Relaxed crystal structures

Bi2Hf31Ti11O88 (P1), relaxed in r2SCAN:
{"group": "P1", "cell": {"a": 9.28, "b": 11.402, "c": 16.055, "alpha": 70.31, "beta": 74.99, "gamma": 67.02}, "sites": [["Bi", "1a", 0.3143, 0.1028, 0.9831], ["Bi", "1a", 0.3076, 0.6127, 0.4853], ["Hf", "1a", -0.0046, -0.0014, 0], ["Hf", "1a", 0.7274, 0.546, 0.0919], ["Hf", "1a", 0.4517, 0.0929, 0.1826], ["Hf", "1a", 0.1825, 0.6356, 0.2702], ["Hf", "1a", 0.9063, 0.1851, 0.3629], ["Hf", "1a", 0.6402, 0.7268, 0.456], ["Hf", "1a", 0.3628, 0.2686, 0.5472], ["Hf", "1a", 0.0907, 0.8212, 0.6366], ["Hf", "1a", 0.821, 0.3613, 0.7287], ["Hf", "1a", 0.5522, 0.9054, 0.8181], ["Hf", "1a", 0.2733, 0.4563, 0.9091], ["Hf", "1a", 0.0388, 0.6516, 0.0792], ["Hf", "1a", 0.7675, 0.1976, 0.1694], ["Hf", "1a", 0.495, 0.7432, 0.2564], ["Hf", "1a", 0.2208, 0.2904, 0.3522], ["Hf", "1a", 0.9459, 0.8395, 0.4418], ["Hf", "1a", 0.6826, 0.3783, 0.5345], ["Hf", "1a", 0.4064, 0.9234, 0.6246], ["Hf", "1a", 0.1328, 0.466, 0.7156], ["Hf", "1a", 0.8621, 0.0142, 0.8051], ["Hf", "1a", 0.5861, 0.5614, 0.8982], ["Hf", "1a", 0.9391, 0.3393, 0.9441], ["Hf", "1a", 0.6744, 0.8846, 0.0352], ["Hf", "1a", 0.3961, 0.4308, 0.1224], ["Hf", "1a", 0.1227, 0.9764, 0.2155], ["Hf", "1a", 0.8518, 0.5215, 0.3056], ["Hf", "1a", 0.5767, 0.0674, 0.3953], ["Hf", "1a", 0.0353, 0.1556, 0.5781], ["Hf", "1a", 0.765, 0.7013, 0.6686], ["Hf", "1a", 0.4926, 0.248, 0.7589], ["Hf", "1a", 0.2171, 0.7919, 0.8506], ["Ti", "1a", 0.9947, 0.4865, 0.4934], ["Ti", "1a", 0.8128, 0.8511, 0.2236], ["Ti", "1a", 0.5417, 0.3946, 0.3114], ["Ti", "1a", 0.2699, 0.9467, 0.4025], ["Ti", "1a", 0.7247, 0.0324, 0.5839], ["Ti", "1a", 0.4541, 0.5776, 0.677], ["Ti", "1a", 0.1823, 0.1196, 0.7684], ["Ti", "1a", 0.9095, 0.6641, 0.8547], ["Ti", "1a", 0.6305, 0.2181, 0.9486], ["Ti", "1a", 0.3651, 0.7544, 0.0399], ["Ti", "1a", 0.0877, 0.3039, 0.1302], ["O", "1a", 0.8815, 0.8635, 0.1002], ["O", "1a", 0.6089, 0.4132, 0.1884], ["O", "1a", 0.3423, 0.9499, 0.283], ["O", "1a", 0.0681, 0.5009, 0.3706], ["O", "1a", 0.7935, 0.0469, 0.4606], ["O", "1a", 0.5259, 0.5901, 0.5532], ["O", "1a", 0.2511, 0.1347, 0.644], ["O", "1a", 0.981, 0.6802, 0.7304], ["O", "1a", 0.7124, 0.2242, 0.8258], ["O", "1a", 0.4273, 0.7717, 0.9151], ["O", "1a", 0.1439, 0.3291, 0.0051], ["O", "1a", 0.962, 0.0504, 0.1294], ["O", "1a", 0.6926, 0.5977, 0.2184], ["O", "1a", 0.4112, 0.1418, 0.311], ["O", "1a", 0.1438, 0.6909, 0.3983], ["O", "1a", 0.8726, 0.2346, 0.4908], ["O", "1a", 0.6026, 0.7784, 0.5818], ["O", "1a", 0.3307, 0.323, 0.6718], ["O", "1a", 0.0614, 0.8725, 0.7589], ["O", "1a", 0.7797, 0.4139, 0.8554], ["O", "1a", 0.5369, 0.9374, 0.9415], ["O", "1a", 0.2331, 0.5103, 0.0343], ["O", "1a", 0.0802, 0.0057, 0.8551], ["O", "1a", 0.8005, 0.5576, 0.9479], ["O", "1a", 0.5438, 0.0978, 0.0412], ["O", "1a", 0.2566, 0.645, 0.13], ["O", "1a", 0.9759, 0.1973, 0.2214], ["O", "1a", 0.7116, 0.7372, 0.3131], ["O", "1a", 0.4375, 0.2828, 0.4032], ["O", "1a", 0.1693, 0.8306, 0.4917], ["O", "1a", 0.8928, 0.374, 0.5842], ["O", "1a", 0.625, 0.9192, 0.6735], ["O", "1a", 0.3419, 0.4714, 0.7623], ["O", "1a", 0.0831, 0.1581, 0.9401], ["O", "1a", 0.8308, 0.7023, 0.0355], ["O", "1a", 0.5541, 0.2473, 0.1338], ["O", "1a", 0.2815, 0.7937, 0.2203], ["O", "1a", 0.0122, 0.3397, 0.3101], ["O", "1a", 0.7394, 0.885, 0.4015], ["O", "1a", 0.4696, 0.428, 0.4909], ["O", "1a", 0.1984, 0.9758, 0.5799], ["O", "1a", 0.9237, 0.5194, 0.6725], ["O", "1a", 0.6516, 0.067, 0.7621], ["O", "1a", 0.3811, 0.6094, 0.8523], ["O", "1a", 0.2233, 0.9175, 0.0427], ["O", "1a", 0.9588, 0.4747, 0.1302], ["O", "1a", 0.6853, 0.0192, 0.2245], ["O", "1a", 0.4138, 0.565, 0.3098], ["O", "1a", 0.1381, 0.1138, 0.4027], ["O", "1a", 0.8724, 0.6573, 0.4927], ["O", "1a", 0.5978, 0.2041, 0.5804], ["O", "1a", 0.3259, 0.748, 0.6719], ["O", "1a", 0.0554, 0.2921, 0.7613], ["O", "1a", 0.7934, 0.837, 0.8443], ["O", "1a", 0.5035, 0.3865, 0.955], ["O", "1a", 0.8022, 0.189, 0.9963], ["O", "1a", 0.5357, 0.7339, 0.0874], ["O", "1a", 0.2659, 0.287, 0.1677], ["O", "1a", 0.9922, 0.8228, 0.2658], ["O", "1a", 0.7204, 0.3737, 0.3519], ["O", "1a", 0.4524, 0.9143, 0.4427], ["O", "1a", 0.1764, 0.4589, 0.534], ["O", "1a", 0.9061, 0.0092, 0.6221], ["O", "1a", 0.6351, 0.5525, 0.7146], ["O", "1a", 0.3611, 0.0978, 0.8089], ["O", "1a", 0.0894, 0.6451, 0.8911], ["O", "1a", 0.1193, 0.7929, 0.9797], ["O", "1a", 0.8479, 0.3425, 0.0736], ["O", "1a", 0.5792, 0.8872, 0.1656], ["O", "1a", 0.3089, 0.43, 0.2542], ["O", "1a", 0.0334, 0.9801, 0.3452], ["O", "1a", 0.768, 0.521, 0.4374], ["O", "1a", 0.4913, 0.0666, 0.5268], ["O", "1a", 0.2174, 0.6139, 0.6163], ["O", "1a", 0.9467, 0.1578, 0.7076], ["O", "1a", 0.6753, 0.702, 0.7992], ["O", "1a", 0.4126, 0.2632, 0.8855], ["O", "1a", 0.8129, 0.9898, 0.9408], ["O", "1a", 0.5301, 0.5463, 0.0331], ["O", "1a", 0.2534, 0.0917, 0.1338], ["O", "1a", 0.9882, 0.6307, 0.215], ["O", "1a", 0.7091, 0.1806, 0.3056], ["O", "1a", 0.4494, 0.7175, 0.3954], ["O", "1a", 0.1689, 0.2676, 0.4879], ["O", "1a", 0.8984, 0.8154, 0.5767], ["O", "1a", 0.6265, 0.3579, 0.6697], ["O", "1a", 0.3559, 0.9033, 0.7593], ["O", "1a", 0.0754, 0.4491, 0.8495]]}

Bi2Hf31Ti11O88 (P1), relaxed in r2SCAN:
{"group": "P1", "cell": {"a": 9.955, "b": 9.414, "c": 17.539, "alpha": 78.57, "beta": 99.96, "gamma": 114.51}, "sites": [["Bi", "1a", 0.0043, 0.0023, 0.0004], ["Bi", "1a", 0.7586, 0.7413, 0.5069], ["Hf", "1a", 0.7251, 0.2743, 0.091], ["Hf", "1a", 0.4551, 0.547, 0.1821], ["Hf", "1a", 0.1807, 0.8175, 0.273], ["Hf", "1a", 0.9101, 0.0937, 0.3615], ["Hf", "1a", 0.6339, 0.3587, 0.4552], ["Hf", "1a", 0.358, 0.6335, 0.545], ["Hf", "1a", 0.0944, 0.9113, 0.6377], ["Hf", "1a", 0.8192, 0.1821, 0.727], ["Hf", "1a", 0.5483, 0.4546, 0.819], ["Hf", "1a", 0.2733, 0.7248, 0.9085], ["Hf", "1a", 0.1764, 0.3339, 0.865], ["Hf", "1a", 0.8978, 0.6003, 0.9574], ["Hf", "1a", 0.6218, 0.8766, 0.048], ["Hf", "1a", 0.3548, 0.1532, 0.1402], ["Hf", "1a", 0.0781, 0.4224, 0.2293], ["Hf", "1a", 0.8101, 0.6978, 0.3183], ["Hf", "1a", 0.5273, 0.966, 0.4105], ["Hf", "1a", 0.2618, 0.2395, 0.5022], ["Hf", "1a", 0.9899, 0.5086, 0.5938], ["Hf", "1a", 0.7206, 0.7891, 0.6873], ["Hf", "1a", 0.4455, 0.0571, 0.7748], ["Hf", "1a", 0.1267, 0.3815, 0.052], ["Hf", "1a", 0.8515, 0.6477, 0.1427], ["Hf", "1a", 0.5793, 0.925, 0.2335], ["Hf", "1a", 0.3061, 0.1985, 0.3239], ["Hf", "1a", 0.0324, 0.4681, 0.4153], ["Hf", "1a", 0.4884, 0.0122, 0.5972], ["Hf", "1a", 0.2168, 0.285, 0.6885], ["Hf", "1a", 0.9445, 0.5589, 0.7786], ["Hf", "1a", 0.6679, 0.8314, 0.8699], ["Hf", "1a", 0.4, 0.1058, 0.9596], ["Ti", "1a", 0.2068, 0.7516, 0.0909], ["Ti", "1a", 0.9266, 0.0217, 0.1808], ["Ti", "1a", 0.657, 0.2964, 0.2731], ["Ti", "1a", 0.3844, 0.5684, 0.3628], ["Ti", "1a", 0.1134, 0.8414, 0.4533], ["Ti", "1a", 0.8388, 0.1157, 0.5449], ["Ti", "1a", 0.5645, 0.3844, 0.6386], ["Ti", "1a", 0.2942, 0.6573, 0.7269], ["Ti", "1a", 0.0216, 0.9296, 0.8183], ["Ti", "1a", 0.7507, 0.207, 0.9081], ["Ti", "1a", 0.4806, 0.4808, 0.0003], ["O", "1a", 0.0218, 0.7554, 0.0538], ["O", "1a", 0.7523, 0.0583, 0.1424], ["O", "1a", 0.481, 0.328, 0.2328], ["O", "1a", 0.2082, 0.5982, 0.3242], ["O", "1a", 0.938, 0.8745, 0.4117], ["O", "1a", 0.6617, 0.1422, 0.5028], ["O", "1a", 0.3906, 0.4162, 0.5941], ["O", "1a", 0.1191, 0.6894, 0.6823], ["O", "1a", 0.8477, 0.9645, 0.7719], ["O", "1a", 0.5736, 0.2327, 0.8663], ["O", "1a", 0.3041, 0.5081, 0.957], ["O", "1a", 0.2579, 0.0785, 0.0361], ["O", "1a", 0.9697, 0.3609, 0.1226], ["O", "1a", 0.697, 0.6216, 0.216], ["O", "1a", 0.4242, 0.8946, 0.3059], ["O", "1a", 0.1521, 0.1698, 0.3964], ["O", "1a", 0.8777, 0.4395, 0.4882], ["O", "1a", 0.6045, 0.716, 0.5797], ["O", "1a", 0.3349, 0.9855, 0.6691], ["O", "1a", 0.0628, 0.2645, 0.7583], ["O", "1a", 0.7896, 0.5275, 0.8505], ["O", "1a", 0.5138, 0.7999, 0.9425], ["O", "1a", 0.7717, 0.0171, 0.9511], ["O", "1a", 0.5174, 0.2982, 0.0456], ["O", "1a", 0.2417, 0.5677, 0.1356], ["O", "1a", 0.9702, 0.8411, 0.2298], ["O", "1a", 0.6957, 0.1128, 0.3194], ["O", "1a", 0.4242, 0.3858, 0.4085], ["O", "1a", 0.1498, 0.657, 0.5002], ["O", "1a", 0.8802, 0.9321, 0.5887], ["O", "1a", 0.6063, 0.2024, 0.6793], ["O", "1a", 0.3365, 0.4752, 0.7705], ["O", "1a", 0.0636, 0.7476, 0.8599], ["O", "1a", 0.0586, 0.2657, 0.958], ["O", "1a", 0.7776, 0.5245, 0.0511], ["O", "1a", 0.5097, 0.7978, 0.1441], ["O", "1a", 0.2412, 0.0691, 0.2359], ["O", "1a", 0.9642, 0.3435, 0.325], ["O", "1a", 0.6926, 0.6143, 0.4156], ["O", "1a", 0.4184, 0.8855, 0.5071], ["O", "1a", 0.1484, 0.1606, 0.5973], ["O", "1a", 0.8753, 0.4334, 0.6879], ["O", "1a", 0.6045, 0.705, 0.7797], ["O", "1a", 0.3351, 0.9759, 0.8705], ["O", "1a", 0.1139, 0.0771, 0.8828], ["O", "1a", 0.822, 0.3399, 0.9824], ["O", "1a", 0.5525, 0.6159, 0.0736], ["O", "1a", 0.2775, 0.8839, 0.1653], ["O", "1a", 0.0044, 0.1607, 0.2548], ["O", "1a", 0.7321, 0.4329, 0.3465], ["O", "1a", 0.4589, 0.7017, 0.4371], ["O", "1a", 0.1863, 0.9746, 0.5274], ["O", "1a", 0.9171, 0.2499, 0.6176], ["O", "1a", 0.6454, 0.5241, 0.7085], ["O", "1a", 0.3742, 0.7934, 0.799], ["O", "1a", 0.0534, 0.1352, 0.1083], ["O", "1a", 0.7715, 0.393, 0.192], ["O", "1a", 0.5012, 0.6656, 0.283], ["O", "1a", 0.2323, 0.938, 0.3749], ["O", "1a", 0.9516, 0.2085, 0.4633], ["O", "1a", 0.6775, 0.4777, 0.5551], ["O", "1a", 0.4117, 0.7533, 0.646], ["O", "1a", 0.1389, 0.0288, 0.7357], ["O", "1a", 0.8646, 0.3002, 0.8264], ["O", "1a", 0.5948, 0.575, 0.9183], ["O", "1a", 0.3191, 0.8438, 0.0089], ["O", "1a", 0.8639, 0.8072, 0.9113], ["O", "1a", 0.5892, 0.0865, 0.0152], ["O", "1a", 0.3228, 0.3633, 0.1037], ["O", "1a", 0.0425, 0.63, 0.2007], ["O", "1a", 0.7721, 0.9048, 0.2861], ["O", "1a", 0.4995, 0.1772, 0.3762], ["O", "1a", 0.2244, 0.447, 0.4685], ["O", "1a", 0.9545, 0.7207, 0.5578], ["O", "1a", 0.6841, 0.9959, 0.6468], ["O", "1a", 0.4137, 0.2681, 0.7382], ["O", "1a", 0.141, 0.542, 0.827], ["O", "1a", 0.817, 0.853, 0.0932], ["O", "1a", 0.5509, 0.1289, 0.1768], ["O", "1a", 0.278, 0.4011, 0.265], ["O", "1a", 0.0066, 0.673, 0.3582], ["O", "1a", 0.7302, 0.9437, 0.4462], ["O", "1a", 0.4583, 0.2127, 0.5361], ["O", "1a", 0.1882, 0.4876, 0.6278], ["O", "1a", 0.9169, 0.7621, 0.7178], ["O", "1a", 0.643, 0.0333, 0.8064], ["O", "1a", 0.3764, 0.3113, 0.9008], ["O", "1a", 0.0975, 0.5784, 0.9872]]}
